Relaxed structures from a DFT study of one NH3 molecule on free-standing monolayer h-BN with a four-atom hole (one N and its three neighbours) whose 6 rim atoms are replaced by O

They can include metastable forms, forms that only their symmetry keeps from distorting, and reference structures, such as a clean host or a free molecule. Many lattices were held, and may come from another functional. Learned potentials proposed many of the starting structures, and made any amorphous part.

A sheet (33 B, 3 H, 30 N and 6 O atoms), relaxed in r2SCAN+rVV10:
72
Lattice="14.9898 0 0 -7.4949 12.9816 0 0 0 14" pbc="T T F"
O -6.101 10.787 5.499
O -4.897 12.873 5.498
B 3.754 0.646 5.592
N 3.727 2.103 5.637
N -4.952 8.638 5.634
N 7.537 8.703 5.639
B -3.695 9.345 5.648
B 8.813 9.408 5.593
N -3.682 10.78 5.628
B -4.924 11.497 5.552
B -2.445 11.51 5.648
N -2.461 12.952 5.634
B 11.32 0.648 5.725
B 6.282 0.695 5.663
B 8.791 0.696 5.699
N 6.273 2.137 5.663
N 8.801 2.137 5.696
N 11.347 2.104 5.722
O -1.159 2.23 5.738
O 1.244 2.229 5.726
B 5.002 2.839 5.656
B 10.072 2.84 5.705
B 0.041 2.899 5.719
B 2.482 2.855 5.677
B 7.537 2.858 5.679
B 12.594 2.855 5.724
N -2.448 4.302 5.709
N 0.042 4.333 5.698
N 2.532 4.301 5.677
N 5.029 4.292 5.666
N 7.537 4.303 5.676
N 10.044 4.292 5.695
B -1.209 5.04 5.701
B 1.293 5.039 5.688
B 3.786 5.02 5.669
B 6.286 5.026 5.669
B 8.788 5.026 5.679
B 11.288 5.021 5.697
N -3.707 6.466 5.685
N -1.209 6.475 5.694
N 1.293 6.474 5.687
N 3.791 6.466 5.672
N 6.293 6.481 5.666
N 8.781 6.481 5.663
B -2.458 7.189 5.686
B 0.042 7.192 5.691
B 2.542 7.187 5.681
B 5.041 7.193 5.67
B 7.537 7.231 5.656
B 10.034 7.195 5.663
N -2.451 8.626 5.677
N 0.042 8.631 5.691
N 2.535 8.626 5.687
N 5.037 8.638 5.678
B 1.288 9.35 5.692
B 3.778 9.343 5.689
B -1.205 9.35 5.683
B 6.264 9.405 5.679
N -1.201 10.792 5.677
N 1.284 10.791 5.695
N 3.764 10.779 5.7
O 6.187 10.791 5.728
B 0.041 11.517 5.687
B 2.526 11.51 5.702
B 5.005 11.497 5.721
O 4.985 12.871 5.739
N 0.042 12.96 5.685
N 2.546 12.952 5.712
H 0.887 0.415 7.211
H 7.565 12.017 7.225
N -6.878 12.631 7.824
H 14.958 0.04 8.502

A sheet (33 B, 3 H, 30 N and 6 O atoms), relaxed in r2SCAN+rVV10:
72
Lattice="14.9898 0 0 -7.4949 12.9816 0 0 0 14" pbc="T T F"
O 6.154 10.82 5.465
B 4.977 11.531 5.532
O 4.949 12.907 5.466
N 10.01 0.004 5.633
B 11.289 0.68 5.575
N 11.317 2.137 5.622
B 10.043 2.874 5.642
B 7.507 7.266 5.642
N 5.006 8.672 5.629
N 7.507 8.738 5.624
B 6.23 9.443 5.574
N 3.736 10.815 5.631
N 5.004 0.004 5.722
N 7.508 0.013 5.697
B 3.724 0.682 5.731
B 6.254 0.731 5.706
B 8.763 0.73 5.664
N 3.697 2.138 5.726
N 6.244 2.172 5.695
N 8.771 2.172 5.653
O -1.19 2.262 5.725
O 1.213 2.263 5.743
B 0.013 2.933 5.726
B 2.45 2.889 5.73
B 4.972 2.874 5.705
B 7.508 2.893 5.67
B 12.562 2.889 5.67
N -2.478 4.336 5.675
N 2.503 4.336 5.719
N 5 4.326 5.691
N 7.507 4.338 5.661
N 10.015 4.326 5.65
N 0.012 4.367 5.712
B -1.239 5.073 5.699
B 1.263 5.074 5.716
B 3.756 5.056 5.701
B 6.256 5.061 5.668
B 8.759 5.061 5.653
B 11.258 5.055 5.663
N -3.737 6.5 5.671
N -1.238 6.509 5.706
N 1.263 6.509 5.715
N 3.762 6.5 5.691
N 6.263 6.515 5.651
N 8.751 6.516 5.651
B -2.487 7.222 5.694
B 0.013 7.226 5.715
B 2.512 7.223 5.702
B 5.01 7.229 5.66
B 10.004 7.228 5.663
N -4.982 8.673 5.676
N -2.48 8.66 5.705
N 0.013 8.665 5.719
N 2.506 8.661 5.696
B -3.724 9.377 5.698
B -1.233 9.385 5.716
B 1.26 9.385 5.707
B 3.749 9.38 5.654
B 8.78 9.44 5.672
O -6.133 10.825 5.727
N -3.709 10.814 5.71
N -1.229 10.826 5.718
N 1.255 10.826 5.699
B -4.951 11.532 5.725
B -2.472 11.544 5.718
B 2.5 11.544 5.657
B 0.014 11.551 5.707
O -4.931 12.906 5.743
H 14.104 0.409 7.2
H 7.478 12.041 7.242
N 6.876 12.627 7.816
H -0.026 0.051 8.535

A sheet (33 B, 3 H, 30 N and 6 O atoms), relaxed in r2SCAN+rVV10:
72
Lattice="14.9898 0 0 -7.4949 12.9816 0 0 0 14" pbc="T T F"
H 14.79 0.087 5.542
N -6.988 12.676 6.16
H 0.797 0.453 6.774
H 7.512 12.037 6.781
B 11.266 0.675 8.249
O -1.213 2.257 8.237
O 1.19 2.256 8.249
B 12.541 2.883 8.247
O 4.931 12.899 8.242
N 7.483 0.006 8.274
B 6.228 0.723 8.299
B 8.737 0.724 8.267
N 3.673 2.131 8.329
N 11.294 2.131 8.251
N 6.219 2.165 8.305
N 8.747 2.165 8.275
B -0.013 2.927 8.252
B 2.428 2.882 8.292
B 4.948 2.867 8.314
B 7.483 2.886 8.293
B 10.018 2.867 8.267
N 2.479 4.329 8.291
N 4.976 4.319 8.309
N 7.483 4.331 8.301
N 9.991 4.319 8.276
N 12.488 4.329 8.256
N -0.011 4.361 8.264
B 3.732 5.048 8.301
B 11.234 5.048 8.269
B -1.263 5.067 8.26
B 1.24 5.067 8.275
B 6.232 5.053 8.308
B 8.735 5.054 8.295
N -1.262 6.502 8.261
N 1.239 6.502 8.27
N 3.738 6.493 8.296
N 6.239 6.508 8.312
N 8.727 6.508 8.311
N 11.229 6.493 8.279
B -2.512 7.216 8.271
B -0.012 7.22 8.263
B 2.488 7.215 8.279
B 4.987 7.221 8.304
B 9.98 7.222 8.304
B 7.484 7.259 8.32
N -2.505 8.654 8.278
N -0.012 8.658 8.26
N 2.481 8.653 8.271
N 4.983 8.666 8.295
N 7.484 8.731 8.335
N 9.985 8.665 8.33
B -3.748 9.372 8.31
B -1.259 9.378 8.269
B 1.234 9.378 8.262
B 3.724 9.37 8.277
B 6.21 9.433 8.298
N -3.735 10.808 8.327
N -1.254 10.819 8.275
N 1.23 10.819 8.26
N 3.71 10.807 8.267
O 6.134 10.818 8.256
B -2.499 11.537 8.307
B -0.013 11.544 8.268
B 2.473 11.537 8.26
B 4.951 11.525 8.256
N -2.515 12.979 8.324
N 2.492 12.979 8.256
B 3.701 0.673 8.367
B 8.76 9.435 8.373
B -4.976 11.525 8.403
O -6.154 10.814 8.458
O -4.95 12.9 8.453
